Relaxed structures: P63/mmc GaS(0001) on F-43m CdSe(110)

10 cells of GaS(0001) on 4 of CdSe(110), with [1-100] along [001]; the film is strained by −1.4% and −3.4% in the plane and +1.7% along its normal. The learned potential PET-MAD placed the film on the substrate, for up to three pairs of terminations. DFT then relaxed up to 6 Å on each side of the interface, with the rest of the substrate held and the rest of the film rigid, and the same atoms of each slab alone.

The interface (44 Cd, 60 Ga, 60 S and 44 Se atoms), relaxed in r2SCAN+rVV10:
208
Lattice="0 6.1109 0 -17.2843 0 0 0 0 60.48" pbc="T T F"
Se -15.118 1.693 7.514
Se -10.797 1.693 7.514
Se -6.476 1.693 7.514
Se -2.155 1.693 7.514
Cd -17.279 0.479 8.246
Cd -12.958 0.479 8.246
Cd -8.637 0.479 8.246
Cd -4.316 0.479 8.246
Cd -15.119 3.071 9.739
Cd -10.798 3.071 9.739
Cd -6.477 3.071 9.739
Cd -2.156 3.071 9.739
Se -17.281 4.598 9.908
Se -12.96 4.598 9.908
Se -8.639 4.598 9.908
Se -4.318 4.598 9.908
Se -15.119 1.574 11.976
Se -10.798 1.574 11.976
Se -6.477 1.574 11.976
Se -2.156 1.574 11.976
Cd -17.279 0.041 12.065
Cd -12.958 0.041 12.065
Cd -8.637 0.041 12.065
Cd -4.316 0.041 12.065
Cd -15.124 3.055 14.171
Cd -10.803 3.055 14.171
Cd -6.482 3.055 14.171
Cd -2.16 3.055 14.171
Se -12.963 4.583 14.171
Se -8.642 4.583 14.171
Se -4.321 4.583 14.171
Se 0 4.583 14.171
Cd -12.963 0 16.331
Cd -8.642 0 16.331
Cd -4.321 0 16.331
Cd 0 0 16.331
Se -15.124 1.528 16.331
Se -10.803 1.528 16.331
Se -6.482 1.528 16.331
Se -2.16 1.528 16.331
Cd -15.124 3.055 18.492
Cd -10.803 3.055 18.492
Cd -6.482 3.055 18.492
Cd -2.16 3.055 18.492
Se -12.963 4.583 18.492
Se -8.642 4.583 18.492
Se -4.321 4.583 18.492
Se 0 4.583 18.492
Cd -12.963 0 20.652
Cd -8.642 0 20.652
Cd -4.321 0 20.652
Cd 0 0 20.652
Se -15.124 1.528 20.652
Se -10.803 1.528 20.652
Se -6.482 1.528 20.652
Se -2.16 1.528 20.652
Cd -15.124 3.055 22.813
Cd -10.803 3.055 22.813
Cd -6.482 3.055 22.813
Cd -2.16 3.055 22.813
Se -12.963 4.583 22.813
Se -8.642 4.583 22.813
Se -4.321 4.583 22.813
Se 0 4.583 22.813
Cd -12.961 0.035 24.926
Cd -8.639 0.028 24.932
Cd -4.326 0.031 24.93
Cd -0.001 0.037 24.925
Se -15.124 1.563 24.999
Se -10.8 1.562 24.997
Se -6.484 1.564 25.002
Se -2.166 1.561 24.997
Se -12.969 4.589 27.076
Se -8.645 4.583 27.083
Se -4.339 4.583 27.08
Se -0.013 4.591 27.073
Cd -6.493 3.042 27.241
Cd -15.132 3.069 27.216
Cd -10.805 3.058 27.221
Cd -2.176 3.063 27.216
Cd -12.992 0.442 28.766
Cd -8.665 0.424 28.792
Cd -4.324 0.425 28.784
Cd -0.006 0.444 28.761
Se -6.494 1.647 29.446
Se -15.142 1.698 29.435
Se -10.827 1.671 29.43
Se -2.167 1.68 29.427
S -8.296 0.225 32.548
S -16.936 3.27 32.529
S -13.476 3.27 32.531
S -10.016 3.287 32.544
S -3.116 3.287 32.542
S -15.208 0.191 32.58
S -11.757 0.203 32.566
S -4.829 0.223 32.552
S -1.369 0.202 32.568
S -6.564 3.297 32.563
Ga -15.208 2.239 33.653
Ga -11.748 2.246 33.653
Ga -1.381 2.246 33.651
Ga -8.294 2.255 33.663
Ga -4.835 2.255 33.663
Ga -16.936 5.27 33.684
Ga -13.476 5.273 33.682
Ga -10.017 5.295 33.674
Ga -6.564 5.311 33.67
Ga -3.108 5.293 33.676
Ga -15.206 2.239 36.1
Ga -11.751 2.238 36.1
Ga -8.294 2.236 36.105
Ga -4.834 2.236 36.105
Ga -1.377 2.239 36.1
Ga -16.934 5.288 36.115
Ga -13.477 5.289 36.115
Ga -10.021 5.294 36.113
Ga -6.564 5.297 36.109
Ga -3.107 5.294 36.113
S -15.207 0.214 37.221
S -11.75 0.214 37.221
S -8.293 0.214 37.221
S -4.837 0.214 37.221
S -1.38 0.214 37.221
S -16.936 3.27 37.221
S -13.479 3.27 37.221
S -10.022 3.27 37.221
S -6.565 3.27 37.221
S -3.108 3.27 37.221
S -15.204 2.239 40.394
S -11.747 2.239 40.394
S -8.29 2.239 40.394
S -4.834 2.239 40.394
S -1.377 2.239 40.394
S -16.933 5.294 40.394
S -13.476 5.294 40.394
S -10.019 5.294 40.394
S -6.562 5.294 40.394
S -3.105 5.294 40.394
Ga -15.204 0.217 41.505
Ga -11.747 0.217 41.505
Ga -8.29 0.217 41.505
Ga -4.834 0.217 41.505
Ga -1.377 0.217 41.505
Ga -16.933 3.273 41.505
Ga -13.476 3.273 41.505
Ga -10.019 3.273 41.505
Ga -6.562 3.273 41.505
Ga -3.105 3.273 41.505
Ga -15.207 0.22 43.934
Ga -11.75 0.22 43.934
Ga -8.293 0.22 43.934
Ga -4.836 0.22 43.934
Ga -1.379 0.22 43.934
Ga -16.935 3.275 43.934
Ga -13.479 3.275 43.934
Ga -10.022 3.275 43.934
Ga -6.565 3.275 43.934
Ga -3.108 3.275 43.934
S -15.208 2.242 45.047
S -11.751 2.242 45.047
S -8.294 2.242 45.047
S -4.837 2.242 45.047
S -1.38 2.242 45.047
S -16.936 5.298 45.047
S -13.479 5.298 45.047
S -10.022 5.298 45.047
S -6.565 5.298 45.047
S -3.109 5.298 45.047
S -15.207 0.216 48.294
S -11.751 0.216 48.294
S -8.294 0.216 48.294
S -4.837 0.216 48.294
S -1.38 0.216 48.294
S -16.936 3.271 48.294
S -13.479 3.271 48.294
S -10.022 3.271 48.294
S -6.565 3.271 48.294
S -3.108 3.271 48.294
Ga -15.206 2.239 49.407
Ga -11.749 2.239 49.407
Ga -8.292 2.239 49.407
Ga -4.835 2.239 49.407
Ga -1.378 2.239 49.407
Ga -16.934 5.295 49.407
Ga -13.477 5.295 49.407
Ga -10.02 5.295 49.407
Ga -6.564 5.295 49.407
Ga -3.107 5.295 49.407
Ga -15.208 2.243 51.848
Ga -11.751 2.243 51.848
Ga -8.294 2.243 51.848
Ga -4.837 2.243 51.848
Ga -1.38 2.243 51.848
Ga -16.936 5.298 51.848
Ga -13.479 5.298 51.848
Ga -10.022 5.298 51.848
Ga -6.566 5.298 51.848
Ga -3.109 5.298 51.848
S -15.208 0.22 52.966
S -11.751 0.22 52.966
S -8.294 0.22 52.966
S -4.837 0.22 52.966
S -1.38 0.22 52.966
S -16.936 3.275 52.966
S -13.479 3.275 52.966
S -10.022 3.275 52.966
S -6.566 3.275 52.966
S -3.109 3.275 52.966

The strained slab of P63/mmc GaS(0001) alone (60 Ga and 60 S atoms), relaxed in r2SCAN+rVV10:
120
Lattice="0 6.1109 0 -17.2843 0 0 0 0 33.6" pbc="T T F"
S -15.208 0.216 6.593
S -11.751 0.216 6.593
S -8.294 0.216 6.593
S -4.837 0.216 6.593
S -1.38 0.216 6.593
S -16.936 3.272 6.593
S -13.479 3.272 6.593
S -10.022 3.272 6.593
S -6.566 3.272 6.593
S -3.109 3.272 6.593
Ga -15.208 2.24 7.709
Ga -11.751 2.24 7.708
Ga -8.294 2.24 7.709
Ga -4.837 2.24 7.709
Ga -1.38 2.24 7.708
Ga -16.936 5.295 7.709
Ga -13.479 5.295 7.708
Ga -10.022 5.295 7.708
Ga -6.566 5.295 7.708
Ga -3.109 5.295 7.708
Ga -15.206 2.237 10.149
Ga -11.749 2.237 10.149
Ga -8.292 2.237 10.149
Ga -4.835 2.237 10.149
Ga -1.379 2.237 10.149
Ga -16.934 5.292 10.149
Ga -13.478 5.292 10.149
Ga -10.021 5.292 10.149
Ga -6.564 5.292 10.149
Ga -3.107 5.292 10.149
S -15.207 0.214 11.263
S -11.75 0.214 11.263
S -8.293 0.214 11.263
S -4.837 0.214 11.263
S -1.38 0.214 11.263
S -16.936 3.27 11.263
S -13.479 3.27 11.263
S -10.022 3.27 11.263
S -6.565 3.27 11.263
S -3.108 3.27 11.263
S -15.204 2.239 14.435
S -11.747 2.239 14.435
S -8.29 2.239 14.435
S -4.834 2.239 14.435
S -1.377 2.239 14.435
S -16.933 5.294 14.435
S -13.476 5.294 14.435
S -10.019 5.294 14.435
S -6.562 5.294 14.435
S -3.105 5.294 14.435
Ga -15.204 0.217 15.546
Ga -11.747 0.217 15.546
Ga -8.29 0.217 15.546
Ga -4.834 0.217 15.546
Ga -1.377 0.217 15.546
Ga -16.933 3.273 15.546
Ga -13.476 3.273 15.546
Ga -10.019 3.273 15.546
Ga -6.562 3.273 15.546
Ga -3.105 3.273 15.546
Ga -15.207 0.22 17.975
Ga -11.75 0.22 17.975
Ga -8.293 0.22 17.975
Ga -4.836 0.22 17.975
Ga -1.379 0.22 17.975
Ga -16.935 3.275 17.975
Ga -13.479 3.275 17.975
Ga -10.022 3.275 17.975
Ga -6.565 3.275 17.975
Ga -3.108 3.275 17.975
S -15.208 2.242 19.088
S -11.751 2.242 19.088
S -8.294 2.242 19.088
S -4.837 2.242 19.088
S -1.38 2.242 19.088
S -16.936 5.298 19.088
S -13.479 5.298 19.088
S -10.022 5.298 19.088
S -6.565 5.298 19.088
S -3.109 5.298 19.088
S -15.207 0.216 22.335
S -11.751 0.216 22.335
S -8.294 0.216 22.335
S -4.837 0.216 22.335
S -1.38 0.216 22.335
S -16.936 3.271 22.335
S -13.479 3.271 22.335
S -10.022 3.271 22.335
S -6.565 3.271 22.335
S -3.108 3.271 22.335
Ga -15.206 2.239 23.448
Ga -11.749 2.239 23.448
Ga -8.292 2.239 23.448
Ga -4.835 2.239 23.448
Ga -1.378 2.239 23.448
Ga -16.934 5.295 23.448
Ga -13.477 5.295 23.448
Ga -10.02 5.295 23.448
Ga -6.564 5.295 23.448
Ga -3.107 5.295 23.448
Ga -15.208 2.243 25.89
Ga -11.751 2.243 25.89
Ga -8.294 2.243 25.89
Ga -4.837 2.243 25.89
Ga -1.38 2.243 25.89
Ga -16.936 5.298 25.89
Ga -13.479 5.298 25.89
Ga -10.022 5.298 25.89
Ga -6.566 5.298 25.89
Ga -3.109 5.298 25.89
S -15.208 0.22 27.007
S -11.751 0.22 27.007
S -8.294 0.22 27.007
S -4.837 0.22 27.007
S -1.38 0.22 27.007
S -16.936 3.275 27.007
S -13.479 3.275 27.007
S -10.022 3.275 27.007
S -6.566 3.275 27.007
S -3.109 3.275 27.007
